Relaxed structures: P-3m1 PtTe2(0001) on P4/mmm TiAl(110)

6 cells of PtTe2(0001) on 5 of TiAl(110), with [11-20] along [1-10]; the film is strained by −1.8% and −3.3% in the plane and +4.6% along its normal. The learned potential PET-MAD placed the film on the substrate, for up to three pairs of terminations. DFT then relaxed up to 6 Å on each side of the interface, with the rest of the substrate held and the rest of the film rigid, and the same atoms of each slab alone.

The interface (30 Al, 18 Pt, 36 Te and 30 Ti atoms), relaxed in r2SCAN+rVV10:
114
Lattice="3.9686 0 0 0 20.3065 0 0 0 40.32" pbc="T T F"
Ti 1.981 -0.001 7.037
Al 3.966 2.028 7.039
Ti 1.981 4.061 7.037
Al 3.966 6.089 7.039
Ti 1.981 8.122 7.037
Al 3.966 10.15 7.039
Ti 1.981 12.183 7.037
Al 3.966 14.212 7.039
Ti 1.981 16.245 7.037
Al 3.966 18.273 7.039
Ti 0.001 -0.002 9.007
Al 1.984 2.029 8.971
Ti 0.001 4.059 9.007
Al 1.984 6.09 8.971
Ti 0.001 8.121 9.007
Al 1.984 10.152 8.971
Ti 0.001 12.182 9.007
Al 1.984 14.213 8.971
Ti 0.001 16.243 9.007
Al 1.984 18.274 8.971
Ti 1.984 0 10.975
Al 3.968 2.03 10.971
Ti 1.984 4.061 10.975
Al 3.968 6.091 10.971
Ti 1.984 8.122 10.975
Al 3.968 10.152 10.971
Ti 1.984 12.184 10.975
Al 3.968 14.213 10.971
Ti 1.984 16.245 10.975
Al 3.968 18.275 10.971
Al 1.984 2.011 12.934
Ti 3.968 4.063 12.929
Ti 3.968 12.169 12.95
Ti 3.968 16.251 12.916
Al 1.984 18.293 12.931
Ti 3.968 20.303 12.906
Al 1.984 6.123 12.981
Ti 3.968 8.159 12.959
Al 1.984 10.174 12.988
Al 1.984 14.189 12.975
Ti 1.984 3.994 14.847
Ti 1.984 16.305 14.846
Ti 1.984 -0.002 14.881
Al 3.968 1.977 14.931
Al 3.968 6.126 14.926
Al 3.968 14.188 14.933
Al 3.968 18.316 14.924
Ti 1.984 8.227 14.993
Ti 1.984 12.161 15.011
Al 3.968 10.202 15.053
Al 1.984 6.01 16.742
Al 1.984 14.339 16.702
Al 1.984 2.048 16.801
Ti 3.968 4.033 16.782
Ti 3.968 16.322 16.808
Al 1.984 18.271 16.83
Al 1.984 10.207 16.935
Ti 0 20.298 17.034
Ti 3.968 8.006 17.061
Ti 3.968 12.39 17.284
Te 0 10.147 19.049
Te 1.984 0.353 19.101
Te 1.986 7.07 19.29
Te 1.984 13.718 19.286
Te 0 17.076 19.384
Te 0 3.685 19.451
Pt 0 19.364 20.73
Pt 1.985 2.516 20.825
Pt 0 12.613 20.752
Pt 0 5.884 20.937
Pt 1.985 9.302 20.858
Pt 1.984 15.996 20.871
Te 0 1.309 22.135
Te 0.001 8.183 22.249
Te 1.984 11.552 22.171
Te 1.984 18.311 22.169
Te 1.984 4.778 22.312
Te 0 14.863 22.276
Te 1.984 0.279 24.798
Te 3.968 3.663 24.798
Te 1.984 7.048 24.798
Te 3.968 10.432 24.798
Te 1.984 13.816 24.798
Te 3.968 17.201 24.798
Pt 1.983 2.546 26.221
Pt 3.968 5.93 26.221
Pt 1.983 9.315 26.221
Pt 3.968 12.699 26.221
Pt 1.983 16.084 26.221
Pt 3.968 19.468 26.221
Te 0.001 1.427 27.645
Te 1.985 4.811 27.645
Te 0.001 8.195 27.645
Te 1.985 11.58 27.645
Te 0.001 14.964 27.645
Te 1.985 18.349 27.645
Te 1.982 0.323 30.401
Te 3.966 3.707 30.401
Te 1.982 7.092 30.401
Te 3.966 10.476 30.401
Te 1.982 13.861 30.401
Te 3.966 17.245 30.401
Pt 1.98 2.59 31.818
Pt 3.965 5.974 31.818
Pt 1.98 9.358 31.818
Pt 3.965 12.743 31.818
Pt 1.98 16.127 31.818
Pt 3.965 19.512 31.818
Te 3.967 1.473 33.259
Te 1.982 4.857 33.259
Te 3.967 8.242 33.259
Te 1.982 11.626 33.259
Te 3.967 15.011 33.259
Te 1.982 18.395 33.259

The strained slab of P-3m1 PtTe2(0001) alone (18 Pt and 36 Te atoms), relaxed in r2SCAN+rVV10:
54
Lattice="3.9686 0 0 0 20.3065 0 0 0 28" pbc="T T F"
Te 1.987 0.304 6.986
Te 0.003 3.689 6.987
Te 1.987 7.073 6.987
Te 0.003 10.458 6.987
Te 1.987 13.842 6.987
Te 0.003 17.226 6.987
Pt 1.987 2.572 8.424
Pt 0.003 5.957 8.424
Pt 1.987 9.341 8.424
Pt 0.003 12.726 8.424
Pt 1.987 16.11 8.424
Pt 0.003 19.494 8.423
Te 0.003 1.458 9.816
Te 1.987 4.843 9.816
Te 0.003 8.227 9.816
Te 1.987 11.612 9.816
Te 0.003 14.996 9.816
Te 1.987 18.38 9.816
Te 1.988 0.349 12.58
Te 0.004 3.733 12.58
Te 1.988 7.118 12.58
Te 0.004 10.502 12.58
Te 1.988 13.887 12.58
Te 0.004 17.271 12.58
Pt 1.988 2.616 14.003
Pt 0.003 6.001 14.003
Pt 1.988 9.385 14.003
Pt 0.003 12.769 14.003
Pt 1.988 16.154 14.003
Pt 0.003 19.538 14.003
Te 0.005 1.497 15.427
Te 1.989 4.881 15.427
Te 0.005 8.266 15.427
Te 1.989 11.65 15.427
Te 0.005 15.035 15.427
Te 1.989 18.419 15.427
Te 1.986 0.393 18.182
Te 0.002 3.778 18.182
Te 1.986 7.162 18.182
Te 0.002 10.547 18.182
Te 1.986 13.931 18.182
Te 0.002 17.315 18.182
Pt 1.985 2.66 19.599
Pt 0 6.044 19.599
Pt 1.985 9.429 19.599
Pt 0 12.813 19.599
Pt 1.985 16.198 19.599
Pt 0 19.582 19.599
Te 0.002 1.543 21.041
Te 1.987 4.928 21.041
Te 0.002 8.312 21.041
Te 1.987 11.697 21.041
Te 0.002 15.081 21.041
Te 1.987 18.465 21.041
